Relaxed structures from a DFT study of Zn(C2H5)F adsorbed on Mo(110)

They can include metastable forms and reference structures, such as a clean host or a free molecule. Learned potentials proposed many of the starting structures, and made any amorphous part.

A slab (C2FH5Mo64Zn), relaxed in rev-vdW-DF2 with the first 32 atoms held:
73
Lattice="10.9074 0 0 -3.6358 10.2836 0 0 0 25" pbc="T T F"
Mo 0 0 6
Mo 2.727 0 6
Mo 5.454 0 6
Mo 8.181 0 6
Mo -0.909 2.571 6
Mo 1.818 2.571 6
Mo 4.545 2.571 6
Mo 7.272 2.571 6
Mo -1.818 5.142 6
Mo 0.909 5.142 6
Mo 3.636 5.142 6
Mo 6.363 5.142 6
Mo -2.727 7.713 6
Mo 0 7.713 6
Mo 2.727 7.713 6
Mo 5.454 7.713 6
Mo 0.909 1.285 8.226
Mo 3.636 1.285 8.226
Mo 6.363 1.285 8.226
Mo 9.089 1.285 8.226
Mo 0 3.856 8.226
Mo 2.727 3.856 8.226
Mo 5.454 3.856 8.226
Mo 8.181 3.856 8.226
Mo -0.909 6.427 8.226
Mo 1.818 6.427 8.226
Mo 4.545 6.427 8.226
Mo 7.272 6.427 8.226
Mo -1.818 8.998 8.226
Mo 0.909 8.998 8.226
Mo 3.636 8.998 8.226
Mo 6.363 8.998 8.226
Mo 0.905 5.145 10.447
Mo 9.087 5.139 10.443
Mo 2.738 7.716 10.446
Mo 2.726 0 10.465
Mo 5.458 0.002 10.464
Mo 8.175 0.001 10.464
Mo 1.823 2.567 10.466
Mo 4.55 2.567 10.47
Mo 7.264 2.572 10.458
Mo 9.995 2.565 10.45
Mo 3.65 5.14 10.48
Mo 6.352 5.142 10.482
Mo -2.727 7.71 10.474
Mo -0.001 7.72 10.454
Mo 5.449 7.715 10.468
Mo -3.634 10.28 10.466
Mo 0.908 1.274 12.608
Mo 3.651 1.264 12.608
Mo 6.339 1.327 12.611
Mo 9.101 1.282 12.591
Mo -0.013 3.838 12.598
Mo 2.665 3.823 12.572
Mo 8.181 3.868 12.6
Mo -0.887 6.417 12.624
Mo 1.832 6.429 12.596
Mo 7.34 6.452 12.568
Mo -1.813 9.009 12.606
Mo 0.894 9.008 12.594
Mo 3.66 8.952 12.604
Mo 6.345 9.022 12.606
Mo 5.536 3.827 12.674
Mo 4.457 6.449 12.673
F 5.058 5.171 14.267
Zn 0.59 5.369 14.804
H 2.179 3.099 16.214
H 3.209 4.542 16.282
C 2.332 4.056 16.737
C 1.089 4.944 16.673
H 0.213 4.461 17.134
H 1.247 5.908 17.182
H 2.599 3.814 17.781

A slab (C2FH5Mo64Zn), relaxed in rev-vdW-DF2 with the first 32 atoms held:
73
Lattice="10.9074 0 0 -3.6358 10.2836 0 0 0 25" pbc="T T F"
Mo 0 0 6
Mo 2.727 0 6
Mo 5.454 0 6
Mo 8.181 0 6
Mo -0.909 2.571 6
Mo 1.818 2.571 6
Mo 4.545 2.571 6
Mo 7.272 2.571 6
Mo -1.818 5.142 6
Mo 0.909 5.142 6
Mo 3.636 5.142 6
Mo 6.363 5.142 6
Mo -2.727 7.713 6
Mo 0 7.713 6
Mo 2.727 7.713 6
Mo 5.454 7.713 6
Mo 0.909 1.285 8.226
Mo 3.636 1.285 8.226
Mo 6.363 1.285 8.226
Mo 9.089 1.285 8.226
Mo 0 3.856 8.226
Mo 2.727 3.856 8.226
Mo 5.454 3.856 8.226
Mo 8.181 3.856 8.226
Mo -0.909 6.427 8.226
Mo 1.818 6.427 8.226
Mo 4.545 6.427 8.226
Mo 7.272 6.427 8.226
Mo -1.818 8.998 8.226
Mo 0.909 8.998 8.226
Mo 3.636 8.998 8.226
Mo 6.363 8.998 8.226
Mo 6.367 5.138 10.446
Mo 2.729 -0.001 10.456
Mo 5.456 0.005 10.458
Mo 8.173 0.009 10.46
Mo 1.821 2.572 10.463
Mo 4.546 2.575 10.465
Mo 7.271 2.571 10.463
Mo 9.998 2.561 10.455
Mo 0.9 5.146 10.461
Mo 3.637 5.148 10.475
Mo 9.082 5.141 10.457
Mo -0.005 7.717 10.453
Mo 2.729 7.718 10.472
Mo 5.448 7.712 10.478
Mo 8.18 7.708 10.461
Mo 7.269 10.282 10.465
Mo 6.38 1.245 12.611
Mo 0.904 1.296 12.605
Mo 3.637 1.289 12.602
Mo 9.096 1.292 12.601
Mo 0 3.839 12.603
Mo 2.719 3.837 12.602
Mo 5.441 3.871 12.603
Mo 8.167 3.871 12.591
Mo -0.872 6.424 12.627
Mo 4.629 6.369 12.628
Mo 7.257 6.438 12.605
Mo 1.79 6.462 12.628
Mo -1.823 8.994 12.604
Mo 0.83 9.046 12.602
Mo 3.576 9.033 12.627
Mo 6.381 9.014 12.585
F 3.413 7.292 14.118
Zn 0.525 5.346 14.827
H 2.752 3.698 16.217
H 3.263 5.393 16.33
C 1.124 5.088 16.696
C 2.584 4.641 16.763
H 0.447 4.343 17.143
H 0.964 6.043 17.221
H 2.907 4.471 17.805

A slab (C2FH5Mo64Zn), relaxed in rev-vdW-DF2 with the first 32 atoms held:
73
Lattice="10.9074 0 0 -3.6358 10.2836 0 0 0 25" pbc="T T F"
Mo 0 0 6
Mo 2.727 0 6
Mo 5.454 0 6
Mo 8.181 0 6
Mo -0.909 2.571 6
Mo 1.818 2.571 6
Mo 4.545 2.571 6
Mo 7.272 2.571 6
Mo -1.818 5.142 6
Mo 0.909 5.142 6
Mo 3.636 5.142 6
Mo 6.363 5.142 6
Mo -2.727 7.713 6
Mo 0 7.713 6
Mo 2.727 7.713 6
Mo 5.454 7.713 6
Mo 0.909 1.285 8.226
Mo 3.636 1.285 8.226
Mo 6.363 1.285 8.226
Mo 9.089 1.285 8.226
Mo 0 3.856 8.226
Mo 2.727 3.856 8.226
Mo 5.454 3.856 8.226
Mo 8.181 3.856 8.226
Mo -0.909 6.427 8.226
Mo 1.818 6.427 8.226
Mo 4.545 6.427 8.226
Mo 7.272 6.427 8.226
Mo -1.818 8.998 8.226
Mo 0.909 8.998 8.226
Mo 3.636 8.998 8.226
Mo 6.363 8.998 8.226
Mo 5.45 7.721 10.441
Mo 5.453 0.001 10.468
Mo 8.18 0 10.463
Mo -0.909 2.568 10.462
Mo 1.817 2.571 10.456
Mo 4.547 2.565 10.452
Mo 7.278 2.564 10.461
Mo -1.814 5.141 10.485
Mo 0.912 5.144 10.46
Mo 3.628 5.143 10.451
Mo 6.372 5.145 10.479
Mo -2.721 7.707 10.47
Mo 0.011 7.711 10.458
Mo 2.727 7.713 10.462
Mo -3.636 10.282 10.459
Mo -0.911 10.281 10.465
Mo 0.914 1.28 12.607
Mo 3.65 1.281 12.599
Mo 6.359 1.292 12.613
Mo 9.083 1.314 12.603
Mo 0.076 3.805 12.604
Mo 5.444 3.824 12.588
Mo 8.231 3.809 12.629
Mo 2.73 3.866 12.605
Mo -0.86 6.396 12.631
Mo 1.783 6.427 12.608
Mo 4.558 6.423 12.613
Mo 7.204 6.488 12.639
Mo -1.815 9.016 12.586
Mo 0.905 8.999 12.605
Mo 3.644 8.986 12.592
Mo 6.371 8.98 12.602
F 8.507 5.627 14.122
Zn 5.609 5.356 14.885
H 6.8 2.876 16.373
H 8.064 4.119 16.382
C 6.051 4.901 16.757
C 7.12 3.812 16.857
H 5.111 4.594 17.243
H 6.382 5.836 17.237
H 7.35 3.57 17.91

A slab (C2FH5Mo64Zn), relaxed in rev-vdW-DF2 with the first 32 atoms held:
73
Lattice="10.9074 0 0 -3.6358 10.2836 0 0 0 25" pbc="T T F"
Mo 0 0 6
Mo 2.727 0 6
Mo 5.454 0 6
Mo 8.181 0 6
Mo -0.909 2.571 6
Mo 1.818 2.571 6
Mo 4.545 2.571 6
Mo 7.272 2.571 6
Mo -1.818 5.142 6
Mo 0.909 5.142 6
Mo 3.636 5.142 6
Mo 6.363 5.142 6
Mo -2.727 7.713 6
Mo 0 7.713 6
Mo 2.727 7.713 6
Mo 5.454 7.713 6
Mo 0.909 1.285 8.226
Mo 3.636 1.285 8.226
Mo 6.363 1.285 8.226
Mo 9.089 1.285 8.226
Mo 0 3.856 8.226
Mo 2.727 3.856 8.226
Mo 5.454 3.856 8.226
Mo 8.181 3.856 8.226
Mo -0.909 6.427 8.226
Mo 1.818 6.427 8.226
Mo 4.545 6.427 8.226
Mo 7.272 6.427 8.226
Mo -1.818 8.998 8.226
Mo 0.909 8.998 8.226
Mo 3.636 8.998 8.226
Mo 6.363 8.998 8.226
Mo 7.254 2.547 10.429
Mo 2.724 0.007 10.462
Mo 1.79 2.589 10.477
Mo 4.536 2.571 10.459
Mo 9.995 2.572 10.466
Mo -1.797 5.13 10.475
Mo 0.894 5.148 10.464
Mo 3.636 5.141 10.457
Mo 6.365 5.142 10.464
Mo -2.711 7.702 10.473
Mo 0.007 7.722 10.454
Mo 2.734 7.711 10.462
Mo 5.465 7.708 10.461
Mo -3.633 10.276 10.461
Mo 1.813 10.278 10.463
Mo 4.551 10.282 10.464
Mo 0.904 1.272 12.579
Mo 3.642 1.293 12.607
Mo 6.362 1.282 12.595
Mo 9.07 1.266 12.594
Mo 5.423 3.85 12.612
Mo 8.118 3.797 12.564
Mo 2.723 3.872 12.581
Mo 4.557 6.413 12.604
Mo 7.244 6.376 12.627
Mo -0.821 6.505 12.642
Mo 1.852 6.465 12.585
Mo -1.838 9.042 12.601
Mo 0.937 9.047 12.581
Mo 3.649 8.999 12.602
Mo 6.373 8.968 12.607
Mo -0.009 3.876 12.796
H 0.618 3.212 14.621
Zn 9.053 4.97 14.643
F -1.034 6.9 14.69
C -0.054 3.939 15.21
H 1.357 5.597 15.432
H -0.6 3.215 15.84
C 0.83 4.855 16.051
H 1.593 4.276 16.601
H 0.24 5.415 16.792

A slab (C2FH5Mo64Zn), relaxed in rev-vdW-DF2 with the first 32 atoms held:
73
Lattice="10.9074 0 0 -3.6358 10.2836 0 0 0 25" pbc="T T F"
Mo 0 0 6
Mo 2.727 0 6
Mo 5.454 0 6
Mo 8.181 0 6
Mo -0.909 2.571 6
Mo 1.818 2.571 6
Mo 4.545 2.571 6
Mo 7.272 2.571 6
Mo -1.818 5.142 6
Mo 0.909 5.142 6
Mo 3.636 5.142 6
Mo 6.363 5.142 6
Mo -2.727 7.713 6
Mo 0 7.713 6
Mo 2.727 7.713 6
Mo 5.454 7.713 6
Mo 0.909 1.285 8.226
Mo 3.636 1.285 8.226
Mo 6.363 1.285 8.226
Mo 9.089 1.285 8.226
Mo 0 3.856 8.226
Mo 2.727 3.856 8.226
Mo 5.454 3.856 8.226
Mo 8.181 3.856 8.226
Mo -0.909 6.427 8.226
Mo 1.818 6.427 8.226
Mo 4.545 6.427 8.226
Mo 7.272 6.427 8.226
Mo -1.818 8.998 8.226
Mo 0.909 8.998 8.226
Mo 3.636 8.998 8.226
Mo 6.363 8.998 8.226
Mo 3.643 5.133 10.444
Mo 0.005 0.001 10.464
Mo 2.724 -0.001 10.47
Mo 5.451 0.003 10.464
Mo 8.183 0.007 10.455
Mo -0.9 2.566 10.465
Mo 1.81 2.572 10.457
Mo 4.542 2.571 10.46
Mo 7.271 2.574 10.472
Mo -1.81 5.143 10.481
Mo 0.895 5.138 10.47
Mo 6.359 5.145 10.451
Mo -2.72 7.712 10.457
Mo -0.011 7.72 10.461
Mo 2.725 7.71 10.468
Mo 5.463 7.714 10.456
Mo 0.881 1.326 12.613
Mo 3.63 1.284 12.594
Mo 6.36 1.266 12.61
Mo 9.089 1.262 12.6
Mo 8.126 3.825 12.564
Mo 2.748 3.859 12.597
Mo 5.438 3.866 12.601
Mo 4.56 6.433 12.62
Mo 7.262 6.426 12.598
Mo 1.85 6.455 12.558
Mo -1.798 8.964 12.606
Mo 0.907 9.014 12.616
Mo 3.636 9.025 12.608
Mo 6.372 8.991 12.599
Mo 0.077 3.837 12.662
Mo -0.978 6.452 12.666
F -0.452 5.142 14.271
Zn 3.085 7.48 14.81
H 0.394 7.004 16.346
H 0.671 8.755 16.294
C 2.48 7.582 16.694
C 0.975 7.823 16.798
H 2.779 6.638 17.177
H 3.059 8.396 17.16
H 0.654 7.907 17.851

A slab (C2FH5Mo64Zn), relaxed in rev-vdW-DF2 with the first 32 atoms held:
73
Lattice="10.9074 0 0 -3.6358 10.2836 0 0 0 25" pbc="T T F"
Mo 0 0 6
Mo 2.727 0 6
Mo 5.454 0 6
Mo 8.181 0 6
Mo -0.909 2.571 6
Mo 1.818 2.571 6
Mo 4.545 2.571 6
Mo 7.272 2.571 6
Mo -1.818 5.142 6
Mo 0.909 5.142 6
Mo 3.636 5.142 6
Mo 6.363 5.142 6
Mo -2.727 7.713 6
Mo 0 7.713 6
Mo 2.727 7.713 6
Mo 5.454 7.713 6
Mo 0.909 1.285 8.226
Mo 3.636 1.285 8.226
Mo 6.363 1.285 8.226
Mo 9.089 1.285 8.226
Mo 0 3.856 8.226
Mo 2.727 3.856 8.226
Mo 5.454 3.856 8.226
Mo 8.181 3.856 8.226
Mo -0.909 6.427 8.226
Mo 1.818 6.427 8.226
Mo 4.545 6.427 8.226
Mo 7.272 6.427 8.226
Mo -1.818 8.998 8.226
Mo 0.909 8.998 8.226
Mo 3.636 8.998 8.226
Mo 6.363 8.998 8.226
Mo 8.195 0.021 10.432
Mo 0.906 5.124 10.447
Mo 0.006 0 10.468
Mo 5.454 0.001 10.463
Mo 1.823 2.56 10.464
Mo 4.535 2.58 10.462
Mo 7.266 2.579 10.458
Mo 9.995 2.573 10.46
Mo 9.082 5.144 10.453
Mo 3.621 5.154 10.476
Mo 6.337 5.161 10.466
Mo -2.721 7.714 10.46
Mo 0.015 7.704 10.463
Mo 2.751 7.702 10.476
Mo 5.452 7.715 10.466
Mo -0.896 10.274 10.461
Mo -0.057 3.818 12.549
Mo 0.904 1.266 12.596
Mo 3.645 1.28 12.602
Mo 6.354 1.304 12.6
Mo 9.09 1.292 12.6
Mo 5.442 3.873 12.582
Mo 8.169 3.855 12.602
Mo -0.929 6.419 12.596
Mo 7.278 6.442 12.582
Mo -1.785 8.99 12.604
Mo 0.917 9.03 12.639
Mo 6.372 9.032 12.599
Mo 3.695 9.078 12.565
Mo 2.72 3.803 12.658
Mo 1.756 6.345 12.65
Mo 4.602 6.422 12.771
H 1.907 3.711 14.612
Zn 2.583 7.879 14.611
F 4.453 6.664 14.783
C 1.613 5.867 15.006
H 0.515 5.774 15.085
H 3.396 4.607 15.223
C 2.301 4.535 15.289
H 1.833 6.512 15.905
H 2.057 4.107 16.279
